Relaxed structures: Pbcn FeAl3Si2(001) on Fm-3m Cu(111)

3 cells of FeAl3Si2(001) on 20 of Cu(111), with [110] along [1-21]; the film is strained by +2.8% and −1.1% in the plane and −0.1% along its normal. The learned potential PET-MAD placed the film on the substrate, for up to three pairs of terminations. DFT then relaxed up to 6 Å on each side of the interface, with the rest of the substrate held and the rest of the film rigid, and the same atoms of each slab alone.

The interface (54 Al, 120 Cu, 18 Fe and 36 Si atoms), relaxed in r2SCAN+rVV10:
228
Lattice="0 8.7432 0 -12.6197 -4.3716 0 0 0 38.4" pbc="T T F"
Cu -11.357 -3.648 6.801
Cu -10.095 -1.462 6.801
Cu -7.571 -1.462 6.801
Cu -5.047 -1.462 6.801
Cu -11.357 0.724 6.801
Cu -8.833 0.724 6.801
Cu -6.309 0.724 6.801
Cu -3.785 0.724 6.801
Cu -1.261 0.724 6.801
Cu -10.095 2.909 6.801
Cu -7.571 2.909 6.801
Cu -5.047 2.909 6.801
Cu -2.523 2.909 6.801
Cu 0.001 2.909 6.801
Cu -8.833 5.095 6.801
Cu -6.309 5.095 6.801
Cu -3.785 5.095 6.801
Cu -1.261 5.095 6.801
Cu -2.523 7.281 6.801
Cu 0.001 7.281 6.801
Cu -10.096 -2.92 8.828
Cu -11.358 -0.734 8.828
Cu -8.834 -0.734 8.828
Cu -6.31 -0.734 8.828
Cu -3.786 -0.734 8.828
Cu -10.096 1.452 8.828
Cu -7.572 1.452 8.828
Cu -5.048 1.452 8.828
Cu -2.524 1.452 8.828
Cu 0 1.452 8.828
Cu -11.358 3.638 8.828
Cu -8.834 3.638 8.828
Cu -6.31 3.638 8.828
Cu -3.786 3.638 8.828
Cu -1.262 3.638 8.828
Cu -7.572 5.824 8.828
Cu -5.048 5.823 8.828
Cu -2.524 5.824 8.828
Cu 0 5.823 8.828
Cu -1.262 8.009 8.828
Cu -12.615 -4.369 10.861
Cu -11.353 -2.184 10.861
Cu -8.829 -2.184 10.861
Cu -6.305 -2.184 10.861
Cu -12.615 0.002 10.861
Cu -10.091 0.002 10.861
Cu -7.567 0.002 10.861
Cu -5.043 0.002 10.861
Cu -2.519 0.002 10.861
Cu -11.353 2.188 10.861
Cu -8.829 2.188 10.861
Cu -6.305 2.188 10.861
Cu -3.781 2.188 10.861
Cu -1.257 2.188 10.861
Cu -10.091 4.374 10.861
Cu -7.567 4.374 10.861
Cu -5.043 4.374 10.861
Cu -2.519 4.374 10.861
Cu -3.781 6.559 10.861
Cu -1.257 6.559 10.861
Cu -12.617 -1.458 12.9
Cu -10.108 -1.481 12.912
Cu -7.57 -1.46 12.89
Cu -5.026 -1.459 12.938
Cu -11.335 0.72 12.902
Cu -8.854 0.724 12.888
Cu -6.308 0.724 12.885
Cu -3.772 0.722 12.948
Cu -1.264 0.762 12.897
Cu -12.611 2.928 12.9
Cu -7.589 2.941 12.886
Cu -5.06 2.903 12.909
Cu -2.538 2.909 12.923
Cu -8.842 5.096 12.949
Cu -6.301 5.121 12.9
Cu -3.797 5.088 12.908
Cu -1.259 5.1 12.877
Cu -2.527 7.304 12.899
Cu -11.364 -3.651 12.955
Cu -10.101 2.918 12.98
Cu -7.614 1.481 14.835
Cu -8.849 -0.755 14.897
Cu -6.301 -0.734 14.921
Cu -12.569 1.446 14.868
Cu -1.253 3.647 14.908
Cu -6.309 3.696 14.907
Cu -2.535 5.853 14.867
Cu -1.263 8.101 14.88
Cu -10.104 -2.925 15.031
Cu -11.359 -0.75 14.96
Cu -5.04 1.424 14.95
Cu -10.079 1.455 15.048
Cu -0.021 1.485 14.996
Cu -3.811 3.609 14.965
Cu -7.546 5.831 14.955
Cu -5.01 5.824 15.02
Cu -3.769 -0.74 15.07
Cu -2.521 1.471 15.054
Cu -11.381 3.646 15.072
Cu -8.803 3.647 15.06
Cu -1.201 6.626 16.708
Cu -7.614 0.091 16.815
Cu -6.416 2.212 16.77
Cu -2.509 4.472 16.834
Cu -8.718 -2.168 17.004
Cu -6.265 -2.167 17.018
Cu -10.102 -0.111 16.999
Cu -0.034 4.442 16.955
Cu -11.455 -2.193 17.09
Cu -5.138 0.019 17.08
Cu -0.086 0.08 17.114
Cu -11.38 2.116 17.123
Cu -3.856 2.126 17.127
Cu -5.013 4.308 17.084
Cu -10.041 4.401 17.097
Cu -2.57 -0.026 17.169
Cu -8.845 2.163 17.217
Cu -1.339 2.311 17.171
Cu -7.502 4.431 17.16
Cu -3.739 6.506 17.24
Al -7.069 -0.77 18.918
Al -2.963 3.562 18.937
Al -1.655 6.663 18.948
Al -10.008 -1.985 18.985
Al -5.705 2.321 18.958
Al -11.333 3.622 18.988
Si -4.319 -0.797 19.086
Si -1.559 0.724 19.133
Si -10.026 0.857 19.056
Si -0.163 3.546 19.065
Si -8.658 3.636 19.088
Si -5.802 5.179 19.074
Fe -12.13 -2.934 19.947
Fe -12.119 1.404 19.942
Fe -7.926 1.466 19.923
Fe -7.888 5.781 19.909
Fe -3.669 1.365 19.963
Fe -3.725 5.794 19.976
Si -8.678 -0.748 20.817
Si -5.821 0.602 20.782
Si -10.026 4.993 20.787
Si -1.617 4.952 20.768
Si -4.483 3.597 20.878
Si -0.293 7.937 20.855
Al -5.827 -1.972 21.018
Al -11.217 -0.768 21.025
Al -10.045 2.394 21.043
Al -1.63 2.388 21.012
Al -7.015 3.581 20.978
Al -2.812 -0.799 21.062
Al -7.94 1.367 22.25
Al -7.966 5.731 22.247
Al -12.169 -3.012 22.262
Al -12.199 1.348 22.261
Al -3.775 1.364 22.27
Al -3.75 5.724 22.274
Al -8.918 -0.856 23.507
Al -5.899 0.324 23.548
Al -4.718 3.508 23.527
Al -10.099 4.699 23.542
Al -0.508 7.882 23.521
Al -1.694 4.69 23.553
Si -11.509 -0.873 23.709
Si -3.096 -0.873 23.709
Si -10.104 2.065 23.728
Si -1.691 2.065 23.728
Si -7.303 3.499 23.709
Si -5.898 6.436 23.728
Fe -12.226 -3.079 24.606
Fe -12.23 1.292 24.607
Fe -8.02 1.292 24.606
Fe -3.816 1.292 24.607
Fe -8.023 5.664 24.607
Fe -3.813 5.664 24.606
Si -10.104 -2.304 25.48
Si -7.302 -0.877 25.508
Si -5.897 2.067 25.48
Si -11.509 3.495 25.508
Si -3.096 3.495 25.508
Si -1.691 6.439 25.48
Al -4.726 -0.863 25.691
Al -10.094 0.327 25.664
Al -1.68 0.327 25.664
Al -8.933 3.509 25.691
Al -0.52 3.509 25.691
Al -5.887 4.698 25.664
Al -12.144 -3.041 26.936
Al -12.206 1.329 26.944
Al -7.938 1.331 26.936
Al -3.793 1.329 26.944
Al -7.999 5.701 26.944
Al -3.731 5.702 26.936
Al -10.044 -1.861 28.207
Al -7.04 -0.87 28.162
Al -5.838 2.511 28.207
Al -11.246 3.501 28.162
Al -2.833 3.501 28.162
Al -1.631 6.882 28.207
Si -4.363 -0.825 28.352
Si -10.023 0.714 28.434
Si -1.61 0.714 28.434
Si -8.569 3.547 28.352
Si -0.156 3.547 28.352
Si -5.817 5.086 28.434
Fe -12.082 -2.913 29.265
Fe -12.112 1.477 29.282
Fe -7.875 1.458 29.265
Fe -3.699 1.477 29.282
Fe -7.905 5.849 29.282
Fe -3.668 5.83 29.265
Si -5.77 0.555 29.84
Si -9.977 4.926 29.84
Si -1.564 4.926 29.84
Si -8.65 -0.647 30.181
Si -4.444 3.725 30.181
Si -0.237 8.096 30.181
Al -11.282 -0.641 30.441
Al -2.869 -0.641 30.441
Al -9.986 2.367 30.401
Al -1.573 2.367 30.401
Al -7.076 3.731 30.441
Al -5.779 6.738 30.401
Al -11.536 -3.127 31.681
Al -8.578 -2.751 31.679
Al -7.33 1.245 31.681
Al -4.372 1.62 31.679
Al -3.123 5.617 31.681
Al -0.165 5.992 31.679

The strained slab of Pbcn FeAl3Si2(001) alone (54 Al, 18 Fe and 36 Si atoms), relaxed in r2SCAN+rVV10:
108
Lattice="0 8.7432 0 -12.6197 -4.3716 0 0 0 25.92" pbc="T T F"
Al -7.12 -0.742 6.548
Al -11.327 3.63 6.548
Al -2.914 3.63 6.548
Al -10.004 -2.066 6.593
Al -5.797 2.305 6.593
Al -1.591 6.677 6.593
Si -4.524 -0.737 6.833
Si -8.731 3.635 6.833
Si -0.318 3.635 6.833
Si -9.998 0.568 6.884
Si -1.585 0.568 6.884
Si -5.792 4.94 6.884
Fe -12.148 -2.933 7.633
Fe -12.109 1.391 7.632
Fe -7.941 1.438 7.633
Fe -3.696 1.391 7.632
Fe -7.902 5.762 7.632
Fe -3.735 5.81 7.633
Si -8.636 -0.813 8.535
Si -5.853 0.645 8.494
Si -4.429 3.558 8.535
Si -10.059 5.017 8.494
Si -1.646 5.017 8.494
Si -0.223 7.93 8.535
Al -5.867 -1.996 8.662
Al -11.247 -0.834 8.693
Al -2.833 -0.834 8.693
Al -10.074 2.376 8.662
Al -1.661 2.376 8.662
Al -7.04 3.537 8.693
Al -12.201 -3.029 9.939
Al -12.188 1.33 9.939
Al -7.994 1.342 9.939
Al -3.775 1.331 9.939
Al -7.982 5.702 9.939
Al -3.788 5.714 9.939
Al -8.917 -0.87 11.178
Al -5.909 0.336 11.204
Al -4.71 3.501 11.178
Al -10.116 4.708 11.204
Al -1.702 4.708 11.204
Al -0.504 7.873 11.178
Si -11.517 -0.873 11.375
Si -3.104 -0.873 11.375
Si -10.112 2.064 11.394
Si -1.699 2.064 11.394
Si -7.311 3.499 11.375
Si -5.906 6.436 11.394
Fe -12.234 -3.08 12.272
Fe -12.237 1.292 12.273
Fe -8.027 1.292 12.272
Fe -3.824 1.292 12.273
Fe -8.031 5.663 12.273
Fe -3.821 5.664 12.272
Si -10.111 -2.305 13.146
Si -5.905 2.067 13.146
Si -1.698 6.439 13.146
Si -7.31 -0.877 13.174
Si -11.517 3.495 13.174
Si -3.103 3.495 13.174
Al -10.101 0.326 13.331
Al -1.688 0.326 13.331
Al -5.895 4.698 13.331
Al -4.734 -0.863 13.357
Al -8.941 3.509 13.357
Al -0.528 3.509 13.357
Al -12.152 -3.041 14.602
Al -12.214 1.329 14.61
Al -7.945 1.33 14.602
Al -3.801 1.329 14.61
Al -8.007 5.7 14.61
Al -3.739 5.702 14.602
Al -7.047 -0.871 15.828
Al -11.254 3.501 15.828
Al -2.841 3.501 15.828
Al -10.052 -1.861 15.873
Al -5.846 2.51 15.873
Al -1.639 6.882 15.873
Si -4.37 -0.825 16.018
Si -8.577 3.547 16.018
Si -0.164 3.547 16.018
Si -10.031 0.714 16.1
Si -1.618 0.714 16.1
Si -5.824 5.085 16.1
Fe -12.089 -2.913 16.931
Fe -12.12 1.477 16.948
Fe -7.883 1.458 16.931
Fe -3.707 1.477 16.948
Fe -7.913 5.848 16.948
Fe -3.676 5.83 16.931
Si -5.778 0.554 17.506
Si -9.985 4.926 17.506
Si -1.571 4.926 17.506
Si -8.658 -0.647 17.847
Si -4.452 3.724 17.847
Si -0.245 8.096 17.847
Al -5.787 -2.005 18.067
Al -11.29 -0.641 18.108
Al -2.877 -0.641 18.108
Al -9.993 2.366 18.067
Al -1.58 2.366 18.067
Al -7.083 3.73 18.108
Al -11.544 -3.127 19.348
Al -8.586 -2.752 19.345
Al -7.338 1.245 19.348
Al -4.379 1.62 19.345
Al -3.131 5.616 19.348
Al -0.173 5.992 19.345

The interface (54 Al, 120 Cu, 18 Fe and 36 Si atoms), relaxed in r2SCAN+rVV10:
228
Lattice="0 8.7432 0 -12.6197 -4.3716 0 0 0 38.4" pbc="T T F"
Cu -11.357 -3.648 6.899
Cu -10.095 -1.462 6.899
Cu -7.571 -1.462 6.899
Cu -5.047 -1.462 6.899
Cu -11.357 0.724 6.899
Cu -8.833 0.724 6.899
Cu -6.309 0.724 6.899
Cu -3.785 0.724 6.899
Cu -1.261 0.724 6.899
Cu -10.095 2.909 6.899
Cu -7.571 2.909 6.899
Cu -5.047 2.909 6.899
Cu -2.523 2.909 6.899
Cu 0.001 2.909 6.899
Cu -8.833 5.095 6.899
Cu -6.309 5.095 6.899
Cu -3.785 5.095 6.899
Cu -1.261 5.095 6.899
Cu -2.523 7.281 6.899
Cu 0.001 7.281 6.899
Cu -10.096 -2.92 8.926
Cu -11.358 -0.734 8.926
Cu -8.834 -0.734 8.926
Cu -6.31 -0.734 8.926
Cu -3.786 -0.734 8.926
Cu -10.096 1.452 8.926
Cu -7.572 1.452 8.926
Cu -5.048 1.452 8.926
Cu -2.524 1.452 8.926
Cu 0 1.452 8.926
Cu -11.358 3.638 8.926
Cu -8.834 3.638 8.926
Cu -6.31 3.638 8.926
Cu -3.786 3.638 8.926
Cu -1.262 3.638 8.926
Cu -7.572 5.824 8.926
Cu -5.048 5.823 8.926
Cu -2.524 5.824 8.926
Cu 0 5.823 8.926
Cu -1.262 8.009 8.926
Cu -12.615 -4.369 10.959
Cu -11.353 -2.184 10.959
Cu -8.829 -2.184 10.959
Cu -6.305 -2.184 10.959
Cu -12.615 0.002 10.959
Cu -10.091 0.002 10.959
Cu -7.567 0.002 10.959
Cu -5.043 0.002 10.959
Cu -2.519 0.002 10.959
Cu -11.353 2.188 10.959
Cu -8.829 2.188 10.959
Cu -6.305 2.188 10.959
Cu -3.781 2.188 10.959
Cu -1.257 2.188 10.959
Cu -10.091 4.374 10.959
Cu -7.567 4.374 10.959
Cu -5.043 4.374 10.959
Cu -2.519 4.374 10.959
Cu -3.781 6.559 10.959
Cu -1.257 6.559 10.959
Cu -11.345 -3.638 13.038
Cu -10.102 -1.451 13.036
Cu -12.614 -1.441 13.026
Cu -7.558 -1.438 13.033
Cu -11.347 0.722 12.999
Cu -8.848 0.726 12.975
Cu -6.291 0.723 13
Cu -3.761 0.724 13.005
Cu -1.249 0.755 12.978
Cu -12.591 2.924 12.999
Cu -10.09 2.926 13.034
Cu -7.576 2.934 12.974
Cu -5.044 2.916 13.016
Cu -2.515 2.926 13.026
Cu -8.831 5.126 13.016
Cu -6.311 5.116 12.994
Cu -3.814 5.084 12.985
Cu -1.25 5.104 12.993
Cu -2.534 7.292 12.973
Cu -5.051 -1.442 13.064
Cu -7.596 1.451 14.915
Cu -2.579 5.8 14.924
Cu -1.26 8.054 14.934
Cu -4.978 1.443 15.021
Cu -12.559 1.455 15.018
Cu -0.01 1.469 15.043
Cu -6.324 3.666 15.018
Cu -10.075 -2.895 15.102
Cu -11.37 -0.717 15.127
Cu -8.812 -0.687 15.057
Cu -3.737 -0.704 15.121
Cu -10.114 1.446 15.057
Cu -2.501 1.454 15.066
Cu -11.309 3.643 15.138
Cu -3.742 3.636 15.098
Cu -8.808 3.711 15.053
Cu -1.258 3.708 15.104
Cu -7.521 5.848 15.054
Cu -5.053 5.835 15.079
Cu -6.31 -0.655 15.202
Cu -1.354 6.558 16.736
Cu -6.375 2.084 16.837
Cu -8.775 2.215 16.906
Cu -8.659 -2.111 17.025
Cu -0.063 8.632 17.033
Cu -11.445 -2.241 17.095
Cu -1.361 2.292 17.063
Cu -5.064 4.223 17.066
Cu -3.713 6.554 17.054
Cu -6.288 -2.13 17.177
Cu -10.068 -0.102 17.167
Cu -3.699 2.163 17.169
Cu -4.906 -0.022 17.27
Cu -10.039 4.365 17.291
Cu -7.545 4.369 17.318
Cu -0.076 4.384 17.305
Cu -11.355 2.145 17.356
Cu -2.394 -0.11 18.023
Cu -7.429 0.096 17.981
Cu -2.636 4.457 18.048
Al -9.924 -2.358 18.935
Al -0.351 1.314 18.921
Al -9.412 1.397 18.93
Al -5.37 1.91 18.865
Al -4.92 5.7 18.894
Al -0.946 6.25 18.889
Al -7.261 -1.777 19.82
Al -4.264 -0.457 19.838
Al -2.841 2.534 19.785
Al -8.554 3.997 19.812
Al -0.079 3.887 19.916
Al -11.375 2.742 20.082
Si -1.717 -0.403 20.393
Si -7.234 0.851 20.379
Si -6.024 3.941 20.426
Si -2.894 5.219 20.418
Si -10.184 -0.408 20.582
Si -11.343 -3.529 20.714
Fe -9.314 -2.59 21.222
Fe -9.309 1.725 21.23
Fe -0.858 1.718 21.223
Fe -5.138 1.758 21.156
Fe -5.076 6.085 21.157
Fe -0.898 6.165 21.225
Si -5.782 -0.501 21.971
Si -3.048 1.024 21.974
Si -1.58 3.862 22.046
Si -7.247 5.398 22.005
Si -11.472 1.052 22.085
Si -9.886 3.855 22.114
Al -7.284 2.697 22.249
Al -4.169 3.815 22.211
Al -3.072 7.105 22.225
Al -8.323 -0.551 22.298
Al -11.522 -1.588 22.37
Al -0.021 8.18 22.358
Al -9.394 -2.719 23.54
Al -9.37 1.595 23.546
Al -5.192 1.629 23.502
Al -1.013 1.615 23.535
Al -5.168 5.981 23.504
Al -1.034 5.988 23.536
Al -6.141 -0.566 24.772
Al -11.514 0.614 24.802
Al -3.101 0.614 24.802
Al -10.348 3.806 24.772
Al -1.935 3.806 24.772
Al -7.307 4.986 24.802
Si -11.523 -2.014 24.98
Si -8.721 -0.579 24.962
Si -7.316 2.358 24.98
Si -4.515 3.792 24.962
Si -3.11 6.73 24.98
Si -0.308 8.164 24.962
Fe -9.438 -2.786 25.858
Fe -9.442 1.586 25.859
Fe -5.232 1.586 25.858
Fe -1.029 1.586 25.859
Fe -5.235 5.957 25.859
Fe -1.025 5.957 25.858
Si -7.316 -2.011 26.732
Si -11.522 2.361 26.732
Si -3.109 2.361 26.732
Si -4.514 -0.583 26.76
Si -8.721 3.788 26.76
Si -0.308 3.788 26.76
Al -11.512 -3.752 26.917
Al -10.352 -0.569 26.943
Al -1.938 -0.569 26.943
Al -7.305 0.62 26.917
Al -6.145 3.802 26.943
Al -3.099 4.992 26.917
Al -9.39 -2.736 28.192
Al -9.396 1.624 28.195
Al -5.183 1.635 28.192
Al -0.983 1.624 28.195
Al -5.189 5.996 28.195
Al -0.977 6.007 28.192
Al -4.229 -0.54 29.417
Al -8.436 3.831 29.417
Al -0.022 3.831 29.417
Al -7.273 -1.669 29.453
Al -11.48 2.703 29.453
Al -3.067 2.703 29.453
Si -10.049 -0.512 29.598
Si -1.636 -0.512 29.598
Si -5.843 3.859 29.598
Si -11.459 -3.426 29.654
Si -7.253 0.946 29.654
Si -3.046 5.317 29.654
Fe -9.303 -2.664 30.508
Fe -9.341 1.749 30.511
Fe -5.096 1.708 30.508
Fe -0.928 1.749 30.511
Fe -5.135 6.121 30.511
Fe -0.89 6.08 30.508
Si -11.417 0.882 31.248
Si -3.004 0.882 31.248
Si -7.211 5.254 31.248
Si -5.905 -0.446 31.308
Si -10.111 3.926 31.308
Si -1.698 3.926 31.308
Al -11.406 -1.71 31.524
Al -7.2 2.661 31.524
Al -2.993 7.033 31.524
Al -8.489 -0.451 31.563
Al -4.283 3.921 31.563
Al -0.076 8.292 31.563

The strained slab of Pbcn FeAl3Si2(001) alone (54 Al, 18 Fe and 36 Si atoms), relaxed in r2SCAN+rVV10:
108
Lattice="0 8.7432 0 -12.6197 -4.3716 0 0 0 25.92" pbc="T T F"
Al -9.961 -2.454 6.558
Al -8.794 1.545 6.571
Al -0.385 1.548 6.571
Al -5.756 1.914 6.558
Al -4.587 5.915 6.571
Al -1.552 6.287 6.559
Al -4.283 -0.36 7.749
Al -8.489 4.013 7.75
Al -0.077 4.013 7.749
Al -7.166 -1.721 7.899
Al -11.372 2.651 7.899
Al -2.959 2.651 7.899
Si -10.1 -0.338 7.982
Si -1.686 -0.339 7.981
Si -5.893 4.033 7.98
Si -11.379 -3.579 8.344
Si -7.173 0.793 8.348
Si -2.966 5.164 8.348
Fe -9.316 -2.628 8.966
Fe -9.293 1.702 9.015
Fe -5.109 1.743 8.965
Fe -0.88 1.702 9.015
Fe -5.087 6.074 9.015
Fe -0.902 6.115 8.965
Si -11.439 0.95 9.82
Si -3.026 0.95 9.82
Si -7.233 5.322 9.82
Si -5.742 -0.531 9.878
Si -9.95 3.841 9.878
Si -1.536 3.84 9.878
Al -11.445 -1.616 10.008
Al -8.518 -0.547 10.049
Al -7.238 2.757 10.009
Al -4.312 3.825 10.048
Al -3.032 7.128 10.009
Al -0.104 8.197 10.048
Al -9.394 -2.733 11.303
Al -9.354 1.639 11.319
Al -5.188 1.639 11.303
Al -0.941 1.638 11.319
Al -5.148 6.01 11.319
Al -0.981 6.011 11.303
Al -6.137 -0.565 12.559
Al -11.509 0.615 12.589
Al -3.096 0.615 12.589
Al -10.343 3.807 12.559
Al -1.93 3.807 12.559
Al -7.303 4.987 12.589
Si -8.717 -0.578 12.748
Si -4.511 3.793 12.748
Si -0.304 8.165 12.748
Si -11.519 -2.013 12.767
Si -7.312 2.359 12.767
Si -3.106 6.731 12.767
Fe -9.434 -2.785 13.645
Fe -9.437 1.587 13.646
Fe -5.227 1.587 13.645
Fe -1.024 1.587 13.646
Fe -5.231 5.958 13.646
Fe -1.021 5.958 13.645
Si -7.311 -2.01 14.519
Si -4.51 -0.582 14.547
Si -11.518 2.362 14.519
Si -3.105 2.362 14.519
Si -8.716 3.789 14.547
Si -0.303 3.789 14.547
Al -11.508 -3.751 14.703
Al -10.347 -0.568 14.729
Al -1.934 -0.568 14.729
Al -7.301 0.621 14.703
Al -6.141 3.803 14.729
Al -3.095 4.993 14.703
Al -9.386 -2.735 15.978
Al -9.392 1.625 15.982
Al -5.179 1.636 15.978
Al -0.979 1.625 15.982
Al -5.185 5.997 15.982
Al -0.973 6.008 15.978
Al -7.269 -1.668 17.239
Al -4.225 -0.539 17.204
Al -11.476 2.704 17.239
Al -3.062 2.704 17.239
Al -8.431 3.832 17.204
Al -0.018 3.832 17.204
Si -11.455 -3.425 17.441
Si -10.045 -0.511 17.385
Si -1.632 -0.511 17.385
Si -7.248 0.947 17.441
Si -5.838 3.86 17.385
Si -3.042 5.318 17.441
Fe -9.299 -2.663 18.294
Fe -5.092 1.709 18.294
Fe -9.337 1.75 18.298
Fe -0.924 1.75 18.298
Fe -5.13 6.122 18.298
Fe -0.885 6.081 18.294
Si -11.413 0.883 19.035
Si -3 0.883 19.035
Si -7.207 5.255 19.035
Si -5.901 -0.445 19.095
Si -10.107 3.927 19.095
Si -1.694 3.927 19.095
Al -11.402 -1.709 19.311
Al -8.485 -0.45 19.35
Al -7.195 2.662 19.311
Al -4.278 3.922 19.35
Al -2.989 7.034 19.311
Al -0.072 8.293 19.35

The interface (54 Al, 120 Cu, 18 Fe and 36 Si atoms), relaxed in r2SCAN+rVV10:
228
Lattice="0 8.7432 0 -12.6197 -4.3716 0 0 0 38.4" pbc="T T F"
Cu -11.357 -3.648 6.546
Cu -10.095 -1.462 6.546
Cu -7.571 -1.462 6.546
Cu -5.047 -1.462 6.546
Cu -11.357 0.724 6.546
Cu -8.833 0.724 6.546
Cu -6.309 0.724 6.546
Cu -3.785 0.724 6.546
Cu -1.261 0.724 6.546
Cu -10.095 2.909 6.546
Cu -7.571 2.909 6.546
Cu -5.047 2.909 6.546
Cu -2.523 2.909 6.546
Cu 0.001 2.909 6.546
Cu -8.833 5.095 6.546
Cu -6.309 5.095 6.546
Cu -3.785 5.095 6.546
Cu -1.261 5.095 6.546
Cu -2.523 7.281 6.546
Cu 0.001 7.281 6.546
Cu -10.096 -2.92 8.574
Cu -11.358 -0.734 8.574
Cu -8.834 -0.734 8.574
Cu -6.31 -0.734 8.574
Cu -3.786 -0.734 8.574
Cu -10.096 1.452 8.574
Cu -7.572 1.452 8.574
Cu -5.048 1.452 8.574
Cu -2.524 1.452 8.574
Cu 0 1.452 8.574
Cu -11.358 3.638 8.574
Cu -8.834 3.638 8.574
Cu -6.31 3.638 8.574
Cu -3.786 3.638 8.574
Cu -1.262 3.638 8.574
Cu -7.572 5.824 8.574
Cu -5.048 5.823 8.574
Cu -2.524 5.824 8.574
Cu 0 5.823 8.574
Cu -1.262 8.009 8.574
Cu -12.615 -4.369 10.606
Cu -11.353 -2.184 10.606
Cu -8.829 -2.184 10.606
Cu -6.305 -2.184 10.606
Cu -12.615 0.002 10.606
Cu -10.091 0.002 10.606
Cu -7.567 0.002 10.606
Cu -5.043 0.002 10.606
Cu -2.519 0.002 10.606
Cu -11.353 2.188 10.606
Cu -8.829 2.188 10.606
Cu -6.305 2.188 10.606
Cu -3.781 2.188 10.606
Cu -1.257 2.188 10.606
Cu -10.091 4.374 10.606
Cu -7.567 4.374 10.606
Cu -5.043 4.374 10.606
Cu -2.519 4.374 10.606
Cu -3.781 6.559 10.606
Cu -1.257 6.559 10.606
Cu -5.059 -1.486 12.626
Cu -7.546 -1.439 12.604
Cu -11.383 0.72 12.643
Cu -8.853 0.734 12.624
Cu -6.337 0.734 12.626
Cu -3.797 0.689 12.639
Cu -0.021 2.898 12.635
Cu -10.107 2.967 12.595
Cu -5.046 2.987 12.633
Cu -2.453 7.236 12.607
Cu -11.345 -3.619 12.712
Cu -10.114 -1.472 12.67
Cu -1.271 0.707 12.699
Cu -12.596 2.931 12.688
Cu -7.561 2.928 12.666
Cu -2.558 2.886 12.684
Cu -8.844 5.135 12.679
Cu -6.295 5.107 12.671
Cu -1.263 5.093 12.7
Cu -3.732 5.1 12.77
Cu -3.668 -1.003 14.526
Cu -10.138 1.595 14.544
Cu -5.11 1.576 14.515
Cu -8.772 -0.786 14.586
Cu -8.88 3.657 14.644
Cu -7.544 5.911 14.626
Cu -11.4 -0.75 14.685
Cu -6.199 -0.674 14.717
Cu -2.611 1.333 14.743
Cu -7.638 1.46 14.694
Cu -0.021 1.465 14.716
Cu -1.292 3.595 14.652
Cu -0.004 5.861 14.725
Cu -11.357 3.698 14.777
Cu -6.376 3.709 14.808
Cu -5.009 5.784 14.753
Cu -1.277 7.936 14.782
Cu -3.755 3.558 14.898
Cu -10.08 -2.919 14.99
Cu -2.478 5.672 15.163
Cu -4.316 0.289 16.248
Cu -9.928 0.21 16.316
Cu -6.183 2.064 16.637
Cu -8.104 4.719 16.588
Cu -6.362 -2.201 16.693
Cu -7.615 -0.056 16.7
Cu -0.084 0.044 16.711
Cu -1.428 2.229 16.652
Cu -0.235 4.456 16.671
Cu -11.357 2.221 16.845
Cu -4.968 4.462 16.816
Cu -11.591 -2.129 16.923
Cu -8.781 2.343 16.856
Cu -3.835 6.722 17.088
Cu -9.101 -1.973 17.173
Cu -1.249 6.652 17.163
Cu -3.785 2.326 17.329
Cu -10.365 4.437 17.628
Cu -2.517 4.496 17.632
Al -2.42 0.12 17.76
Cu -5.626 -0.172 18
Al -11.025 -0.122 18.176
Al -6.8 3.783 18.259
Si -7.376 1.379 18.613
Al -9.909 2.288 19.105
Al -1.509 2.434 19.061
Al -5.587 6.485 19.106
Al -0.066 7.989 19.079
Si -8.627 5.321 19.24
Al -8.597 -0.782 19.254
Al -4.317 3.72 19.28
Si -0.335 5.339 19.336
Si -2.91 6.632 19.304
Si -11.471 -2.241 19.411
Si -4.31 1.056 19.527
Fe -2.266 0.134 20.248
Fe -6.485 0.101 20.268
Fe -10.662 4.509 20.251
Fe -2.255 4.539 20.315
Fe -6.476 4.662 20.329
Fe -10.735 0.14 20.357
Al -6.081 2.386 20.916
Si -7.218 -1.994 21.118
Si -0.216 0.883 21.067
Si -8.603 1.01 21.113
Si -11.456 2.345 21.125
Al -4.392 -0.835 21.235
Si -2.932 2.382 21.159
Al -8.59 3.599 21.187
Si -4.385 5.358 21.174
Al -9.797 -2.009 21.343
Al -0.2 3.558 21.275
Al -1.384 6.778 21.317
Al -10.74 0.211 22.608
Al -6.506 0.24 22.567
Al -2.358 0.216 22.575
Al -10.733 4.549 22.565
Al -6.519 4.534 22.588
Al -2.314 4.62 22.599
Al -7.5 -1.935 23.835
Al -11.707 2.437 23.835
Al -3.294 2.437 23.835
Al -8.666 1.257 23.865
Al -0.253 1.257 23.865
Al -4.46 5.629 23.865
Si -10.081 -1.921 24.024
Si -4.469 -0.487 24.043
Si -5.874 2.45 24.024
Si -8.676 3.885 24.043
Si -0.263 3.885 24.043
Si -1.667 6.822 24.024
Fe -10.798 0.285 24.921
Fe -6.594 0.285 24.922
Fe -2.385 0.285 24.921
Fe -10.801 4.657 24.922
Fe -6.591 4.657 24.921
Fe -2.388 4.657 24.922
Si -5.874 -1.917 25.823
Si -8.675 -0.49 25.795
Si -10.08 2.454 25.823
Si -1.667 2.454 25.823
Si -4.468 3.882 25.795
Si -0.262 8.254 25.795
Al -11.711 -1.931 26.006
Al -4.458 1.251 25.979
Al -7.504 2.44 26.006
Al -8.665 5.623 25.979
Al -0.252 5.623 25.979
Al -3.298 6.812 26.006
Al -10.737 0.242 27.239
Al -2.324 0.242 27.239
Al -6.53 4.614 27.239
Al -6.543 0.238 27.275
Al -10.749 4.61 27.275
Al -2.336 4.61 27.275
Al -8.636 -0.847 28.528
Al -9.807 2.378 28.532
Al -1.394 2.378 28.532
Al -4.429 3.525 28.528
Al -5.601 6.75 28.532
Al -0.223 7.896 28.528
Si -11.405 -1.988 28.692
Si -7.198 2.384 28.692
Si -2.991 6.755 28.692
Si -4.379 0.916 28.753
Si -8.586 5.288 28.753
Si -0.173 5.288 28.753
Fe -10.672 0.13 29.523
Fe -2.259 0.13 29.523
Fe -6.466 4.501 29.523
Fe -6.481 0.128 29.597
Fe -10.688 4.5 29.597
Fe -2.274 4.5 29.597
Si -8.517 0.961 30.367
Si -0.104 0.961 30.367
Si -4.311 5.332 30.367
Si -7.257 -1.973 30.469
Si -11.464 2.399 30.469
Si -3.051 2.399 30.469
Al -9.86 -2.094 30.698
Al -4.403 -0.776 30.672
Al -5.653 2.277 30.698
Al -8.61 3.596 30.672
Al -0.197 3.595 30.672
Al -1.447 6.649 30.698
Al -10.546 0.436 31.919
Al -2.133 0.436 31.919
Al -6.34 4.808 31.919
